Relaxed structures from a DFT study of AlH2(dmap) adsorbed on Al-terminated θ-CuAl2(001)

They can include metastable forms and reference structures, such as a clean host or a free molecule. Learned potentials proposed many of the starting structures, and made any amorphous part.

A slab (Al65C5Cu24H14NO), relaxed in rev-vdW-DF2 with the first 48 atoms held:
110
Lattice="12.0884 0 0 0 12.0884 0 0 0 25" pbc="T T F"
Al 3.979 0.957 6
Al 10.023 0.957 6
Al 0.957 2.065 6
Al 7.001 2.065 6
Al 5.088 3.979 6
Al 11.132 3.979 6
Al 2.065 5.088 6
Al 8.11 5.088 6
Al 3.979 7.001 6
Al 10.023 7.001 6
Al 0.957 8.11 6
Al 7.001 8.11 6
Al 5.088 10.023 6
Al 11.132 10.023 6
Al 2.065 11.132 6
Al 8.11 11.132 6
Cu 0 0 7.218
Cu 6.044 0 7.218
Cu 3.022 3.022 7.218
Cu 9.066 3.022 7.218
Cu 0 6.044 7.218
Cu 6.044 6.044 7.218
Cu 3.022 9.066 7.218
Cu 9.066 9.066 7.218
Al 2.065 0.957 8.435
Al 8.11 0.957 8.435
Al 5.088 2.065 8.435
Al 11.132 2.065 8.435
Al 0.957 3.979 8.435
Al 7.001 3.979 8.435
Al 3.979 5.088 8.435
Al 10.023 5.088 8.435
Al 2.065 7.001 8.435
Al 8.11 7.001 8.435
Al 5.088 8.11 8.435
Al 11.132 8.11 8.435
Al 0.957 10.023 8.435
Al 7.001 10.023 8.435
Al 3.979 11.132 8.435
Al 10.023 11.132 8.435
Cu 0 0 9.653
Cu 6.044 0 9.653
Cu 3.022 3.022 9.653
Cu 9.066 3.022 9.653
Cu 0 6.044 9.653
Cu 6.044 6.044 9.653
Cu 3.022 9.066 9.653
Cu 9.066 9.066 9.653
Al 10.026 0.945 10.821
Al 3.964 0.964 10.829
Al 0.943 2.08 10.775
Al 7.008 2.081 10.826
Al 5.111 3.984 10.817
Al 8.144 5.121 10.77
Al 3.967 6.991 10.777
Al 6.988 8.111 10.819
Al 5.083 10.014 10.831
Al 11.139 9.989 10.783
Al 2.056 11.145 10.828
Al 8.117 11.139 10.829
Al 11.155 3.986 10.867
Al 2.065 5.093 10.868
Al 10.062 7.015 10.878
Al 0.934 8.077 10.88
Cu 6.042 0.007 12.138
Cu 9.106 3.004 12.126
Cu 3.061 3.06 12.135
Cu 6.082 6.058 12.099
Cu 2.985 9.116 12.132
Cu 9.017 9.071 12.111
Cu 12.085 12.062 12.1
Cu 0.042 6.005 12.169
Al 3.977 5.211 13.05
Al 0.771 9.909 13.036
Al 8.185 0.882 13.093
Al 2.006 1.028 13.137
Al 11.245 2.085 13.068
Al 5.204 2.162 13.082
Al 7.074 4.027 13.132
Al 8.19 6.914 13.066
Al 5.019 8.065 13.148
Al 6.877 9.941 13.089
Al 10.038 11.097 13.136
Al 3.883 11.258 13.089
Al 2.146 7.096 13.242
Al 1.061 3.908 13.29
Al 10.01 5.015 13.255
Al 10.868 8.095 13.409
H 10.627 5.001 14.847
Al 12.032 6.193 14.768
H 1.433 7.236 14.815
O 1.051 4.675 15.008
H 2.485 2.52 15.871
H 3.308 4.034 16.326
C 1.146 4.154 16.342
C 2.442 3.39 16.543
H 0.284 3.478 16.512
N 12.013 6.252 16.875
H 1.062 8.037 16.933
H 9.907 6.335 17.016
H 11.385 8.261 17.032
H 10.585 4.695 17.114
H 1.99 5.964 17.119
C 1.069 5.377 17.258
C 10.735 5.736 17.42
C 0.136 7.635 17.364
H 2.517 3.025 17.579
H 0.992 5.084 18.321
H 10.742 5.804 18.522
H 0.196 7.647 18.466

A slab (Al65C5Cu24H14NO), relaxed in rev-vdW-DF2 with the first 48 atoms held:
110
Lattice="12.0884 0 0 0 12.0884 0 0 0 25" pbc="T T F"
Al 3.979 0.957 6
Al 10.023 0.957 6
Al 0.957 2.065 6
Al 7.001 2.065 6
Al 5.088 3.979 6
Al 11.132 3.979 6
Al 2.065 5.088 6
Al 8.11 5.088 6
Al 3.979 7.001 6
Al 10.023 7.001 6
Al 0.957 8.11 6
Al 7.001 8.11 6
Al 5.088 10.023 6
Al 11.132 10.023 6
Al 2.065 11.132 6
Al 8.11 11.132 6
Cu 0 0 7.218
Cu 6.044 0 7.218
Cu 3.022 3.022 7.218
Cu 9.066 3.022 7.218
Cu 0 6.044 7.218
Cu 6.044 6.044 7.218
Cu 3.022 9.066 7.218
Cu 9.066 9.066 7.218
Al 2.065 0.957 8.435
Al 8.11 0.957 8.435
Al 5.088 2.065 8.435
Al 11.132 2.065 8.435
Al 0.957 3.979 8.435
Al 7.001 3.979 8.435
Al 3.979 5.088 8.435
Al 10.023 5.088 8.435
Al 2.065 7.001 8.435
Al 8.11 7.001 8.435
Al 5.088 8.11 8.435
Al 11.132 8.11 8.435
Al 0.957 10.023 8.435
Al 7.001 10.023 8.435
Al 3.979 11.132 8.435
Al 10.023 11.132 8.435
Cu 0 0 9.653
Cu 6.044 0 9.653
Cu 3.022 3.022 9.653
Cu 9.066 3.022 9.653
Cu 0 6.044 9.653
Cu 6.044 6.044 9.653
Cu 3.022 9.066 9.653
Cu 9.066 9.066 9.653
Al 3.967 0.933 10.769
Al 10.027 0.94 10.826
Al 0.962 2.074 10.83
Al 6.992 2.06 10.831
Al 5.087 3.959 10.816
Al 11.144 3.97 10.821
Al 2.077 5.117 10.803
Al 8.114 5.096 10.832
Al 10.009 6.995 10.817
Al 6.985 8.13 10.781
Al 11.15 10.001 10.777
Al 8.128 11.126 10.817
Al 3.963 7.025 10.884
Al 0.968 8.113 10.855
Al 5.081 10.019 10.858
Al 2.082 11.116 10.868
Cu 0.04 0.026 12.131
Cu 3.023 3.02 12.106
Cu 9.062 3.018 12.134
Cu 6.026 6.003 12.13
Cu 12.055 6.039 12.105
Cu 9.082 9.055 12.091
Cu 6.087 12.063 12.128
Cu 3.034 9.099 12.179
Al 2.244 0.864 13.036
Al 8.219 0.873 13.089
Al 5.049 2 13.137
Al 11.199 2.147 13.091
Al 6.912 3.867 13.088
Al 0.971 4.005 13.135
Al 3.872 5.133 13.056
Al 9.938 5.148 13.096
Al 8.087 7.02 13.125
Al 11.164 8.149 13.081
Al 7.015 9.953 13.078
Al 10.077 11.086 13.121
Al 5.217 8.051 13.192
Al 0.853 10.08 13.235
Al 1.93 6.968 13.253
Al 4.144 11.12 13.308
Al 3.083 8.954 14.725
H 4.541 7.938 14.797
H 4.168 10.36 14.925
O 1.578 10.084 14.966
H 11.748 11.852 15.769
H 0.152 9.488 16.339
C 0.986 10.215 16.264
H 1.258 0.272 16.373
H 1.075 7.484 16.514
C 0.454 11.618 16.494
H 2.582 6.556 16.656
N 2.833 8.651 16.796
C 2.034 7.425 17.045
H 4.66 7.65 17.141
C 2.102 9.866 17.247
H 4.744 9.426 17.265
H 2.828 10.694 17.258
C 4.133 8.544 17.497
H 0.03 11.707 17.506
H 1.857 7.305 18.128
H 1.711 9.723 18.27
H 3.977 8.473 18.587

A slab (Al65C5Cu24H14NO), relaxed in rev-vdW-DF2 with the first 48 atoms held:
110
Lattice="12.0884 0 0 0 12.0884 0 0 0 25" pbc="T T F"
Al 3.979 0.957 6
Al 10.023 0.957 6
Al 0.957 2.065 6
Al 7.001 2.065 6
Al 5.088 3.979 6
Al 11.132 3.979 6
Al 2.065 5.088 6
Al 8.11 5.088 6
Al 3.979 7.001 6
Al 10.023 7.001 6
Al 0.957 8.11 6
Al 7.001 8.11 6
Al 5.088 10.023 6
Al 11.132 10.023 6
Al 2.065 11.132 6
Al 8.11 11.132 6
Cu 0 0 7.218
Cu 6.044 0 7.218
Cu 3.022 3.022 7.218
Cu 9.066 3.022 7.218
Cu 0 6.044 7.218
Cu 6.044 6.044 7.218
Cu 3.022 9.066 7.218
Cu 9.066 9.066 7.218
Al 2.065 0.957 8.435
Al 8.11 0.957 8.435
Al 5.088 2.065 8.435
Al 11.132 2.065 8.435
Al 0.957 3.979 8.435
Al 7.001 3.979 8.435
Al 3.979 5.088 8.435
Al 10.023 5.088 8.435
Al 2.065 7.001 8.435
Al 8.11 7.001 8.435
Al 5.088 8.11 8.435
Al 11.132 8.11 8.435
Al 0.957 10.023 8.435
Al 7.001 10.023 8.435
Al 3.979 11.132 8.435
Al 10.023 11.132 8.435
Cu 0 0 9.653
Cu 6.044 0 9.653
Cu 3.022 3.022 9.653
Cu 9.066 3.022 9.653
Cu 0 6.044 9.653
Cu 6.044 6.044 9.653
Cu 3.022 9.066 9.653
Cu 9.066 9.066 9.653
Al 10.028 0.933 10.816
Al 3.969 0.961 10.83
Al 0.947 2.076 10.777
Al 7.007 2.08 10.829
Al 5.1 3.988 10.828
Al 8.124 5.102 10.774
Al 3.944 6.993 10.783
Al 6.989 8.106 10.821
Al 5.095 10.015 10.829
Al 11.165 9.988 10.77
Al 2.067 11.144 10.819
Al 8.125 11.125 10.826
Al 11.137 3.979 10.868
Al 2.033 5.11 10.88
Al 10.03 6.978 10.867
Al 0.971 8.07 10.878
Cu 6.051 0.002 12.138
Cu 9.103 2.983 12.134
Cu 3.071 3.058 12.131
Cu 6.017 6.048 12.099
Cu 9.049 9.027 12.126
Cu 3.026 9.114 12.112
Cu 0.014 12.049 12.099
Cu 12.049 6.002 12.169
Al 3.864 5.273 13.036
Al 8.205 0.841 13.082
Al 2.021 1.024 13.147
Al 11.252 2.065 13.051
Al 5.212 2.16 13.089
Al 7.069 4.037 13.134
Al 8.127 6.89 13.069
Al 5.052 8.095 13.136
Al 0.869 9.941 13.066
Al 6.927 9.947 13.093
Al 10.07 11.059 13.132
Al 3.897 11.254 13.089
Al 1.049 3.896 13.239
Al 9.95 4.986 13.285
Al 11.058 8.121 13.257
Al 2.048 7.263 13.411
H 1.188 4.606 14.814
Al 0.147 6.095 14.768
H 11.043 7.502 14.849
O 10.714 4.991 15.004
H 8.53 3.594 15.86
H 10.03 2.751 16.326
C 10.182 4.911 16.334
C 9.397 3.627 16.537
H 9.516 5.784 16.494
H 1.969 4.947 16.94
N 0.201 6.109 16.876
H 2.219 6.709 17.036
H 0.312 8.214 17.018
H 11.975 4.049 17.126
H 10.751 7.558 17.113
C 11.398 4.977 17.258
C 1.58 5.879 17.369
C 11.79 7.394 17.422
H 9.025 3.562 17.571
H 11.1 5.061 18.319
H 1.589 5.821 18.47
H 11.856 7.386 18.523

A slab (Al65C5Cu24H14NO), relaxed in rev-vdW-DF2 with the first 48 atoms held:
110
Lattice="12.0884 0 0 0 12.0884 0 0 0 25" pbc="T T F"
Al 3.979 0.957 6
Al 10.023 0.957 6
Al 0.957 2.065 6
Al 7.001 2.065 6
Al 5.088 3.979 6
Al 11.132 3.979 6
Al 2.065 5.088 6
Al 8.11 5.088 6
Al 3.979 7.001 6
Al 10.023 7.001 6
Al 0.957 8.11 6
Al 7.001 8.11 6
Al 5.088 10.023 6
Al 11.132 10.023 6
Al 2.065 11.132 6
Al 8.11 11.132 6
Cu 0 0 7.218
Cu 6.044 0 7.218
Cu 3.022 3.022 7.218
Cu 9.066 3.022 7.218
Cu 0 6.044 7.218
Cu 6.044 6.044 7.218
Cu 3.022 9.066 7.218
Cu 9.066 9.066 7.218
Al 2.065 0.957 8.435
Al 8.11 0.957 8.435
Al 5.088 2.065 8.435
Al 11.132 2.065 8.435
Al 0.957 3.979 8.435
Al 7.001 3.979 8.435
Al 3.979 5.088 8.435
Al 10.023 5.088 8.435
Al 2.065 7.001 8.435
Al 8.11 7.001 8.435
Al 5.088 8.11 8.435
Al 11.132 8.11 8.435
Al 0.957 10.023 8.435
Al 7.001 10.023 8.435
Al 3.979 11.132 8.435
Al 10.023 11.132 8.435
Cu 0 0 9.653
Cu 6.044 0 9.653
Cu 3.022 3.022 9.653
Cu 9.066 3.022 9.653
Cu 0 6.044 9.653
Cu 6.044 6.044 9.653
Cu 3.022 9.066 9.653
Cu 9.066 9.066 9.653
Al 3.963 0.964 10.818
Al 0.922 2.096 10.77
Al 5.097 3.96 10.776
Al 2.079 5.09 10.819
Al 3.984 6.993 10.831
Al 10.018 6.967 10.782
Al 0.949 8.116 10.828
Al 7.006 8.129 10.824
Al 5.103 10.033 10.826
Al 11.129 10.011 10.821
Al 2.067 11.147 10.826
Al 8.125 11.15 10.775
Al 10.001 0.973 10.862
Al 7 2.079 10.875
Al 11.094 3.991 10.87
Al 8.122 5.056 10.89
Cu 6.016 0.034 12.134
Cu 2.972 3.029 12.098
Cu 0.05 6.042 12.107
Cu 6.08 6.097 12.134
Cu 3.025 9.075 12.136
Cu 9.072 9.057 12.103
Cu 12.057 12.066 12.122
Cu 9.014 3.013 12.187
Al 8.315 6.89 13.022
Al 2.011 0.984 13.122
Al 5.053 2.138 13.084
Al 0.864 3.886 13.069
Al 4.023 5.047 13.126
Al 2.178 6.93 13.095
Al 11.119 8.066 13.134
Al 5.186 8.243 13.082
Al 0.88 9.945 13.092
Al 7.061 10.101 13.15
Al 3.885 11.214 13.089
Al 9.902 11.179 13.054
Al 8.015 0.925 13.269
Al 11.148 1.975 13.258
Al 6.827 4.062 13.262
Al 10.288 5.04 13.397
Al 9.116 3.039 14.757
H 8.092 1.573 14.892
H 10.479 1.856 14.857
O 7.562 4.092 14.986
H 5.392 5.552 15.829
H 6.9 6.466 16.085
C 7.107 4.323 16.325
C 6.307 5.608 16.438
H 6.474 3.464 16.629
H 11.02 4.446 16.686
N 9.284 3.248 16.841
H 8.916 5.311 16.901
H 11.324 2.713 16.972
H 9.478 1.172 17.184
C 10.678 3.56 17.238
C 8.381 4.386 17.168
H 7.808 1.776 17.26
C 8.848 2.005 17.522
H 6.011 5.782 17.484
H 8.157 4.402 18.249
H 10.734 3.743 18.325
H 8.94 2.121 18.616
